Relaxed structures: Zr3Sc on amorphous SiO2

The learned potential PET-MAD made the oxide and the electrode by melting and quenching. DFT then relaxed the atoms toward forces of 0.1 eV/Å.

A periodic stack of oxide and electrode (O68Sc13Si34Zr38), relaxed in r2SCAN:
153
Lattice="10.5 0 0 0 10.5 0 0 0 26.9459" pbc="T T T"
O 2.374 7.025 0.09
O 6.99 7.266 0.337
Si 3.422 8.055 0.782
Si 5.401 3.454 0.882
O 9.414 3.464 0.902
Si 0.277 4.346 1.041
O 6.792 2.643 1.083
O 5.677 5.01 1.105
O 1.623 3.456 1.206
O 7.533 9.681 1.323
Si 6.074 6.525 1.438
O 4.661 7.318 1.526
Si 8.23 2.83 1.822
O 4.184 2.928 1.816
O 2.654 8.959 1.871
O 2.258 1.073 1.991
Si 2.622 2.637 2.178
O 8.717 1.363 2.282
O 0.118 5.255 2.358
O 7.046 6.395 2.745
Si 8.136 10.395 2.654
Si 2.42 10.21 2.852
O 7.942 3.833 3.063
O 9.262 9.399 3.185
O 2.378 3.059 3.729
Si 7.655 5.264 3.745
O 0.466 7.449 3.692
O 7.018 0.155 3.819
Si 0.079 5.904 3.83
O 1.183 9.932 3.839
O 3.697 10.481 3.825
Si 10.458 8.919 4.176
O 4.854 7.163 4.316
O 9.047 5.777 4.401
O 1.16 5.154 4.785
O 6.493 5.047 4.877
Si 2.372 4.101 4.966
O 3.825 4.824 4.99
Si 5.083 5.76 5.149
Si 6.677 0.013 5.392
Si 3.76 0.1 5.434
O 6.471 8.858 5.637
O 5.247 0.722 5.749
Si 5.043 8.078 5.659
O 9.979 8.852 5.687
O 3.836 9.062 6.007
O 2.508 0.84 6.087
O 7.857 0.307 6.432
O 10.483 2.225 6.406
O 2.309 3.37 6.408
O 5.148 6.677 6.578
Si 1.517 1.959 6.756
Sc 8.525 8.652 6.982
Si 8.064 0.434 8.299
Sc 9.766 2.711 8.259
O 1.386 1.6 8.359
Zr 5.392 6.816 8.805
Sc 2.582 5.464 9.016
Sc 0.274 10.434 9.37
Sc 5.299 10.486 9.415
Zr 7.998 5.628 9.572
Zr 5.564 3.877 9.755
Zr 7.874 8.739 9.91
Zr 0.069 7.385 9.982
Sc 2.293 2.298 10.12
Zr 7.725 1.608 10.605
Zr 3.255 8.089 10.628
Sc 0.16 4.496 11.02
Sc 5.842 6.388 11.736
Zr 4.948 2 11.763
Sc 3.227 4.848 11.877
Zr 2.581 10.26 12.134
Zr 9.939 9.46 12.23
Zr 10.306 1.738 12.339
Zr 7.734 4.029 12.334
Zr 5.911 9.481 12.35
Zr 8.777 6.895 12.436
Sc 1.376 7.086 12.895
Zr 2.451 2.483 13.575
Zr 7.135 1.612 13.873
Zr 4.005 7.808 14.053
Sc 5.248 4.099 14.204
Zr 10.302 4.333 14.155
Zr 6.878 6.489 14.831
Zr 1.488 9.954 14.842
Zr 4.513 0.42 14.854
Zr 7.789 9.31 14.893
Zr 9.561 1.5 15.297
Zr 10.014 7.332 15.29
Zr 2.708 5.171 15.36
Zr 1.596 2.36 16.364
Zr 7.753 4.081 16.6
Zr 5.17 8.684 16.679
Zr 4.674 2.69 16.79
Zr 2.099 7.74 16.98
Zr 7.112 0.909 17.062
Zr 0.243 5.132 17.179
Zr 5.216 5.668 17.311
Zr 10.118 9.842 17.262
Zr 7.789 7.445 17.386
Zr 2.771 0.15 17.716
Zr 9.655 2.368 18.223
O 1.245 9.184 18.638
Sc 2.651 3.887 18.715
Zr 6.404 3.114 19.191
Si 0.873 6.006 19.567
Sc 8.653 5.296 19.725
Si 1.329 8.867 20.234
O 1.599 7.298 20.433
O 1.313 1.961 20.594
O 1.607 4.608 20.554
O 2.467 10.018 20.711
O 10.475 9.257 21.07
O 9.694 3.326 21.213
Si 0.833 3.389 21.271
O 8.289 6.117 21.488
Si 2.1 0.859 21.553
O 7.109 2.831 21.59
O 9.075 0.778 21.992
Si 8.66 2.32 22.023
O 3.292 1.776 22.188
Si 10.174 10.132 22.4
O 1.075 0.402 22.738
O 3.609 7.068 22.681
O 1.284 3.333 22.833
O 6.373 7.491 22.767
Si 7.582 6.387 22.876
O 3.679 4.417 22.959
Si 2.848 3.034 23.166
Si 6.907 3.407 23.206
O 6.851 4.986 23.376
Si 4.947 7.62 23.486
O 8.402 2.814 23.567
O 9.694 9.266 23.661
Si 3.485 5.82 23.763
O 5.705 2.614 23.905
O 4.707 9.117 24.037
O 8.58 6.916 24.066
O 4.76 6.421 24.635
O 3.129 2.553 24.666
O 2.213 5.662 24.732
Si 9.514 8.055 24.741
Si 4.665 2.295 25.115
O 0.458 7.47 25.175
Si 4.977 9.702 25.522
O 4.748 0.779 25.566
Si 1.375 6.377 25.931
O 6.512 9.436 25.879
O 8.909 8.636 26.134
O 4.977 3.31 26.294
O 3.987 9.024 26.577
O 0.454 5.272 26.674
Si 7.515 8.759 26.935

A periodic stack of oxide and electrode (O68Sc13Si34Zr38), relaxed in r2SCAN:
153
Lattice="10.5 0 0 0 10.5 0 0 0 27.2499" pbc="T T T"
O 4.834 1.83 0.054
O 5.305 9.421 0.142
O 2.841 0.411 1.218
O 7.313 8.434 1.335
O 9.345 6.379 1.381
Si 8.849 7.938 1.376
Si 5.596 1.999 1.462
Si 6.193 9.591 1.483
O 6.567 0.701 1.598
O 6.131 3.554 1.733
O 0.079 4.196 2.142
O 1.507 6.423 2.119
O 0.901 1.833 2.327
O 3.689 4.882 2.268
Si 0.002 5.791 2.352
Si 1.833 0.526 2.47
O 0.802 9.794 2.488
O 4.392 2.254 2.591
Si 4.83 3.836 2.743
Si 2.898 6.155 2.933
O 9.346 8.372 2.854
O 5.524 9.311 2.933
O 3.97 7.348 3.06
Si 0.392 3.048 3.226
O 8.967 0.287 3.533
Si 10.101 9.605 3.567
O 2.477 0.498 3.941
O 10.072 5.951 3.898
Si 5.154 8.074 3.912
O 9.562 2.726 4.131
O 1.637 3.445 4.224
O 6.461 7.076 4.188
O 5.213 4.275 4.253
O 6.947 1.89 4.377
Si 8.547 1.495 4.516
O 2.45 5.894 4.471
O 0.158 9.488 5.073
O 4.217 1.824 5.158
Si 1.995 4.598 5.316
Si 2.828 0.994 5.417
O 4.705 8.552 5.377
Si 5.783 1.668 5.498
Si 9.938 5.957 5.487
Si 6.981 6.634 5.671
O 8.311 5.579 5.781
Si 4.969 4.343 5.851
O 5.989 0.195 6.148
O 8.708 1.066 6.065
O 0.581 4.913 6.084
O 10.133 7.354 6.146
O 3.366 4.316 6.212
O 5.801 5.664 6.344
O 1.689 1.661 6.362
O 3.293 10.3 6.429
O 5.845 3.053 6.494
O 7.199 7.878 6.654
Si 0.076 8.869 6.696
Si 4.755 9.523 6.767
Sc 10.282 1.564 7.284
Sc 7.788 9.936 7.321
Sc 8.008 4.401 7.844
Zr 2.421 0.737 8.466
Sc 6.286 7.444 8.564
Zr 2.548 8.019 8.818
Zr 5.529 2.47 8.855
Zr 10.382 9.485 9.166
Zr 3.776 5.127 9.398
Zr 5.029 10.084 9.536
Zr 0.469 3.913 9.702
Zr 8.294 2.166 9.866
Zr 9.139 6.689 10.254
Zr 6.596 4.743 10.51
Zr 7.684 9.511 10.655
Zr 3.235 2.466 10.881
Zr 0.427 1.248 11.046
Zr 4.594 7.44 11.047
Zr 1.651 6.345 11.214
Zr 2.692 9.822 11.335
Zr 6.221 2.079 12.053
Sc 8.915 4.096 12.203
Zr 10.19 8.706 12.383
Sc 4.141 4.926 12.568
Zr 7.458 7.025 12.88
Sc 1.251 3.489 13.112
Sc 5.444 9.709 13.063
Zr 8.792 0.909 13.343
Zr 1.197 0.365 13.94
Zr 3.756 1.958 13.909
Zr 0.032 6.045 13.908
Zr 2.705 7.699 13.874
Zr 6.318 4.346 14.347
Zr 9.039 3.497 15.248
Zr 7.703 9.217 15.152
Zr 5.369 7.302 15.405
Zr 6.391 1.456 15.476
Zr 0.181 8.605 15.61
Zr 3.365 4.665 15.651
Zr 3.864 9.971 15.722
Zr 8.248 6.465 15.921
Zr 1.45 2.458 16.148
Zr 9.307 0.864 16.517
Zr 0.313 5.636 16.932
Zr 2.809 7.43 17.026
Zr 4.09 2.012 17.2
Sc 6.356 4.184 17.259
Sc 6.087 9.611 17.873
Sc 1.487 10.32 17.881
Sc 9.181 8.615 18.193
Sc 2.627 4.25 18.492
O 7.439 9.548 19.476
Si 0.194 9.535 20.349
O 9.356 8.552 20.813
O 6.774 7.509 20.864
Si 7.733 8.852 20.919
O 10.316 0.508 21.025
O 1.575 9.06 21.16
O 4.242 8.34 21.543
O 4.894 5.764 21.611
O 2.391 6.571 21.56
Si 5.489 7.279 21.814
Si 2.64 8.148 21.919
O 2.721 4.099 22.13
O 0.417 2.817 22.184
Si 3.428 5.542 22.286
Si 0.059 1.245 22.413
O 7.366 9.501 22.407
Si 1.41 3.754 23.05
O 6.011 7.512 23.342
O 1.194 0.529 23.389
O 2.471 8.266 23.54
O 9.381 0.992 23.557
O 0.664 5.104 23.605
O 3.625 5.947 23.849
Si 6.81 8.849 23.826
O 1.944 2.992 24.367
Si 0.055 0.404 24.578
Si 2.995 7.211 24.669
O 5.757 9.737 24.713
O 7.997 8.471 24.858
O 10.411 9.386 25.072
Si 0.542 5.636 25.159
O 9.809 6.678 25.312
O 1.826 6.544 25.564
Si 9.406 8.231 25.615
O 4.007 7.984 25.651
O 0.251 1.501 25.767
Si 1.215 2.822 25.806
O 3.508 0.101 25.933
Si 4.666 9.444 25.897
O 0.477 4.267 26.077
O 2.364 2.446 26.865
Si 3.35 1.195 27.13
O 9.409 8.503 27.213
